Relaxed crystal structures

NaAlTe2 (Ibam), relaxed in r2SCAN+rVV10:
{"group": "Ibam", "cell": {"a": 8.278, "b": 8.119, "c": 6.825}, "sites": [["Na", "4a", 0, 0, 0.25], ["Al", "4b", 0.5, 0, 0.25], ["Te", "8j", 0.1716, 0.676, 0]]}

Cs4Te3S3 (P1), relaxed in r2SCAN+rVV10:
{"group": "P1", "cell": {"a": 6.997, "b": 7.002, "c": 8.271, "alpha": 89.57, "beta": 89.48, "gamma": 110.29}, "sites": [["Cs", "1a", 0.593, 0.407, 0.09], ["Cs", "1a", 0.4173, 0.6344, 0.6177], ["Cs", "1a", 0.9441, 0.1152, 0.2873], ["Cs", "1a", 0.0923, 0.9787, 0.8135], ["Te", "1a", 0.2962, 0.7451, 0.1491], ["Te", "1a", 0.7066, 0.2762, 0.6476], ["Te", "1a", 0.9188, 0.6144, 0.4591], ["S", "1a", 0.5848, 0.9209, 0.9719], ["S", "1a", 0.1058, 0.4746, 0.9706], ["S", "1a", 0.4284, 0.1117, 0.4697]]}

K4Te3S3 (P1), relaxed in r2SCAN+rVV10:
{"group": "P1", "cell": {"a": 6.475, "b": 6.485, "c": 7.676, "alpha": 90.26, "beta": 90.41, "gamma": 106.39}, "sites": [["K", "1a", 0.593, 0.407, 0.09], ["K", "1a", 0.4018, 0.637, 0.6206], ["K", "1a", 0.9366, 0.1254, 0.286], ["K", "1a", 0.0864, 0.9727, 0.8111], ["Te", "1a", 0.2888, 0.7458, 0.1611], ["Te", "1a", 0.7039, 0.2771, 0.664], ["Te", "1a", 0.901, 0.6285, 0.4561], ["S", "1a", 0.5914, 0.9207, 0.9691], ["S", "1a", 0.1077, 0.4498, 0.9652], ["S", "1a", 0.4035, 0.1138, 0.4713]]}

Cs4Te3SeS2 (P1), relaxed in r2SCAN+rVV10:
{"group": "P1", "cell": {"a": 7.041, "b": 7.068, "c": 8.299, "alpha": 89.65, "beta": 89.86, "gamma": 110.26}, "sites": [["Cs", "1a", 0.593, 0.407, 0.09], ["Cs", "1a", 0.4367, 0.6482, 0.6085], ["Cs", "1a", 0.9455, 0.1108, 0.2886], ["Cs", "1a", 0.0994, 0.9763, 0.8056], ["Te", "1a", 0.3097, 0.7567, 0.1459], ["Te", "1a", 0.7151, 0.284, 0.6449], ["Te", "1a", 0.9309, 0.6127, 0.4537], ["S", "1a", 0.5927, 0.9292, 0.9686], ["Se", "1a", 0.1065, 0.4702, 0.9591], ["S", "1a", 0.4373, 0.1194, 0.4665]]}

Cs3RbTe3S3 (P1), relaxed in r2SCAN+rVV10:
{"group": "P1", "cell": {"a": 6.908, "b": 6.948, "c": 8.196, "alpha": 89.87, "beta": 89.7, "gamma": 109.34}, "sites": [["Rb", "1a", 0.593, 0.407, 0.09], ["Cs", "1a", 0.4081, 0.6345, 0.6204], ["Cs", "1a", 0.9373, 0.1087, 0.29], ["Cs", "1a", 0.083, 0.9729, 0.8157], ["Te", "1a", 0.2899, 0.738, 0.1557], ["Te", "1a", 0.6984, 0.2749, 0.6517], ["Te", "1a", 0.9055, 0.6063, 0.4554], ["S", "1a", 0.5734, 0.9236, 0.9761], ["S", "1a", 0.1013, 0.4662, 0.974], ["S", "1a", 0.4207, 0.1132, 0.4684]]}

CsRb3Te3S3 (P1), relaxed in r2SCAN+rVV10:
{"group": "P1", "cell": {"a": 6.742, "b": 6.807, "c": 8.041, "alpha": 89.4, "beta": 90.06, "gamma": 108.21}, "sites": [["Rb", "1a", 0.593, 0.407, 0.09], ["Rb", "1a", 0.4062, 0.6427, 0.6253], ["Rb", "1a", 0.9326, 0.1176, 0.2911], ["Cs", "1a", 0.0852, 0.9794, 0.8186], ["Te", "1a", 0.2923, 0.7408, 0.1651], ["Te", "1a", 0.6927, 0.2765, 0.6517], ["Te", "1a", 0.904, 0.6167, 0.4567], ["S", "1a", 0.5805, 0.919, 0.9791], ["S", "1a", 0.1065, 0.4667, 0.9777], ["S", "1a", 0.4151, 0.1099, 0.4615]]}

Cs2Rb2Te3S3 (P1), relaxed in r2SCAN+rVV10:
{"group": "P1", "cell": {"a": 6.874, "b": 6.833, "c": 8.146, "alpha": 89.38, "beta": 90.28, "gamma": 109.3}, "sites": [["Rb", "1a", 0.593, 0.407, 0.09], ["Cs", "1a", 0.4088, 0.6355, 0.6272], ["Rb", "1a", 0.936, 0.1162, 0.2924], ["Cs", "1a", 0.0833, 0.9711, 0.8201], ["Te", "1a", 0.2933, 0.7402, 0.1659], ["Te", "1a", 0.6996, 0.2735, 0.6476], ["Te", "1a", 0.9079, 0.6132, 0.4516], ["S", "1a", 0.5831, 0.9224, 0.9875], ["S", "1a", 0.1047, 0.4612, 0.9842], ["S", "1a", 0.4137, 0.1147, 0.466]]}

Cs4Te3S3 (P21/m), relaxed in r2SCAN+rVV10:
{"group": "P2_1/m", "cell": {"a": 15.762, "b": 10.571, "c": 4.491, "beta": 89.66}, "sites": [["Cs", "4f", 0.3785, 0.0569, 0.2866], ["Cs", "4f", 0.8873, 0.0426, 0.206], ["Te", "2e", 0.1221, 0.25, 0.3604], ["S", "2e", -0.0012, 0.25, -0.3074], ["S", "2e", 0.2395, 0.25, -0.2914], ["Te", "2e", 0.6099, 0.25, 0.1432], ["S", "2e", 0.4932, 0.25, 0.7827], ["Te", "2e", 0.7477, 0.25, 0.7391]]}

Cs4Te3S3 (P21), relaxed in r2SCAN+rVV10:
{"group": "P2_1", "cell": {"a": 11.492, "b": 8.305, "c": 8.017, "beta": 90.33}, "sites": [["Cs", "2a", 0.3936, 0.09, 0.9915], ["Cs", "2a", 0.0608, 0.2968, -0.0116], ["Cs", "2a", 0.0968, 0.6164, 0.5209], ["Cs", "2a", 0.4196, 0.8132, 0.498], ["Te", "2a", 0.2155, 0.1549, 0.4956], ["Te", "2a", 0.279, 0.6463, 0.9619], ["Te", "2a", 0.3271, 0.46, 0.2401], ["S", "2a", 0.1634, 0.9804, 0.7275], ["S", "2a", 0.1634, 0.9785, 0.2662], ["S", "2a", 0.3406, 0.4665, 0.7441]]}
